Relaxed structures: Fm-3m Co(100) on P-3m1 SrMg2Bi2(0001)

10 cells of Co(100) on 3 of SrMg2Bi2(0001), with [01-1] along [11-20]; the film is strained by +0.6% and −3.2% in the plane and +1.4% along its normal. The learned potential PET-MAD placed the film on the substrate, for up to three pairs of terminations. DFT then relaxed up to 6 Å on each side of the interface, with the rest of the substrate held and the rest of the film rigid, and the same atoms of each slab alone.

The interface (Bi18Co70Mg18Sr9), relaxed in r2SCAN+rVV10:
115
Lattice="4.7958 0 0 -2.3979 12.4599 0 0 0 48" pbc="T T F"
Mg 2.395 1.388 7.041
Mg -0.002 5.541 7.041
Mg 2.395 9.694 7.041
Bi 0 2.771 7.613
Bi 2.398 6.924 7.613
Bi 0 11.077 7.613
Sr 0.004 0.002 9.741
Sr 2.402 4.156 9.741
Sr 0.004 8.309 9.741
Bi 2.398 1.384 11.771
Bi 0 5.538 11.771
Bi 2.398 9.691 11.771
Mg 0 2.769 12.732
Mg 2.398 6.922 12.732
Mg 0 11.075 12.732
Mg 2.398 1.384 14.722
Mg 0 5.538 14.722
Mg 2.398 9.691 14.722
Bi 0 2.769 15.683
Bi 2.398 6.922 15.683
Bi 0 11.075 15.683
Sr 0 0 17.696
Sr 2.398 4.153 17.696
Sr 0 8.307 17.696
Bi 2.398 1.384 19.71
Bi 0 5.538 19.71
Bi 2.398 9.691 19.71
Mg 0 2.769 20.671
Mg 2.398 6.922 20.671
Mg 0 11.075 20.671
Mg 2.398 1.384 22.661
Mg 0 5.538 22.661
Mg 2.398 9.691 22.661
Bi 0 2.769 23.622
Bi 2.398 6.922 23.622
Bi 0 11.075 23.622
Sr 0.002 8.216 25.496
Sr 0.003 0.01 25.581
Sr 2.401 4.105 25.691
Bi 2.403 9.648 27.301
Bi 2.405 1.12 27.782
Bi 0.006 5.498 27.882
Mg 0.009 2.643 28.338
Mg 2.405 7.089 28.276
Mg 0.006 10.658 28.308
Co -1.208 9.085 30.294
Co 1.227 9.084 30.29
Co 1.23 1.582 30.399
Co 3.583 1.583 30.399
Co 1.205 4.121 30.394
Co 3.609 4.122 30.392
Co -1.157 6.542 30.431
Co 1.176 6.54 30.431
Co -1.204 11.615 30.449
Co 1.222 11.615 30.449
Co 0.01 2.842 32.115
Co 2.407 2.856 32.113
Co 2.408 5.336 32.147
Co 2.407 7.836 32.087
Co 0.01 7.851 32.095
Co 0.01 10.295 32.092
Co 2.408 10.313 32.111
Co 0.009 0.381 32.161
Co 2.407 0.352 32.169
Co 0.01 5.319 32.189
Co 1.209 1.604 33.919
Co 3.606 1.604 33.918
Co 1.21 4.082 33.921
Co 3.605 4.082 33.92
Co -1.191 6.595 33.905
Co 1.209 6.595 33.904
Co -1.19 9.072 33.905
Co 1.21 9.072 33.906
Co -1.188 11.551 33.909
Co 1.207 11.551 33.91
Co 0.01 0.351 35.684
Co 2.408 0.351 35.684
Co 0.01 2.843 35.684
Co 2.408 2.843 35.684
Co 0.01 5.335 35.684
Co 2.408 5.335 35.684
Co 0.01 7.827 35.684
Co 2.408 7.827 35.684
Co 0.01 10.319 35.684
Co 2.408 10.319 35.684
Co 1.208 1.597 37.46
Co 3.606 1.597 37.46
Co 1.208 4.089 37.46
Co 3.606 4.089 37.46
Co -1.189 6.581 37.46
Co 1.209 6.581 37.46
Co -1.189 9.073 37.46
Co 1.209 9.073 37.46
Co -1.189 11.565 37.46
Co 1.208 11.565 37.46
Co 0.01 0.351 39.235
Co 2.408 0.351 39.235
Co 0.01 2.843 39.235
Co 2.408 2.843 39.235
Co 0.01 5.335 39.235
Co 2.408 5.335 39.235
Co 0.01 7.827 39.235
Co 2.408 7.827 39.235
Co 0.01 10.319 39.235
Co 2.408 10.319 39.235
Co 1.208 1.597 41.011
Co 3.606 1.597 41.011
Co 1.208 4.089 41.011
Co 3.606 4.089 41.011
Co -1.189 6.581 41.011
Co 1.209 6.581 41.011
Co -1.189 9.073 41.011
Co 1.209 9.073 41.011
Co -1.189 11.565 41.011
Co 1.208 11.565 41.011

The strained slab of Fm-3m Co(100) alone (Co70), relaxed in r2SCAN+rVV10:
70
Lattice="4.7958 0 0 -2.3979 12.4599 0 0 0 24" pbc="T T F"
Co 1.209 1.577 6.717
Co 3.607 1.577 6.717
Co 1.209 4.069 6.717
Co 3.607 4.069 6.717
Co -1.189 6.561 6.717
Co 1.209 6.561 6.717
Co -1.189 9.053 6.717
Co 1.209 9.053 6.717
Co -1.189 11.545 6.717
Co 1.209 11.545 6.717
Co 0.01 0.331 8.442
Co 2.408 0.331 8.442
Co 0.01 2.823 8.442
Co 2.408 2.823 8.442
Co 0.01 5.315 8.442
Co 2.408 5.315 8.442
Co 0.01 7.807 8.442
Co 2.408 7.807 8.442
Co 0.01 10.299 8.442
Co 2.408 10.299 8.442
Co 1.209 1.577 10.23
Co 3.607 1.577 10.23
Co 1.209 4.069 10.23
Co 3.607 4.069 10.23
Co -1.189 6.561 10.23
Co 1.209 6.561 10.23
Co -1.189 9.053 10.23
Co 1.209 9.053 10.23
Co -1.189 11.545 10.23
Co 1.209 11.545 10.23
Co 0.01 0.331 12
Co 2.408 0.331 12
Co 0.01 2.823 12
Co 2.408 2.823 12
Co 0.01 5.315 12
Co 2.408 5.315 12
Co 0.01 7.807 12
Co 2.408 7.807 12
Co 0.01 10.299 12
Co 2.408 10.299 12
Co 1.209 1.577 13.776
Co 3.607 1.577 13.776
Co 1.209 4.069 13.776
Co 3.607 4.069 13.776
Co -1.189 6.561 13.776
Co 1.209 6.561 13.776
Co -1.189 9.053 13.776
Co 1.209 9.053 13.776
Co -1.189 11.545 13.776
Co 1.209 11.545 13.776
Co 0.01 0.331 15.551
Co 2.408 0.331 15.551
Co 0.01 2.823 15.551
Co 2.408 2.823 15.551
Co 0.01 5.315 15.551
Co 2.408 5.315 15.551
Co 0.01 7.807 15.551
Co 2.408 7.807 15.551
Co 0.01 10.299 15.551
Co 2.408 10.299 15.551
Co 1.209 1.577 17.327
Co 3.607 1.577 17.327
Co 1.209 4.069 17.327
Co 3.607 4.069 17.327
Co -1.189 6.561 17.327
Co 1.209 6.561 17.327
Co -1.189 9.053 17.327
Co 1.209 9.053 17.327
Co -1.189 11.545 17.327
Co 1.209 11.545 17.327
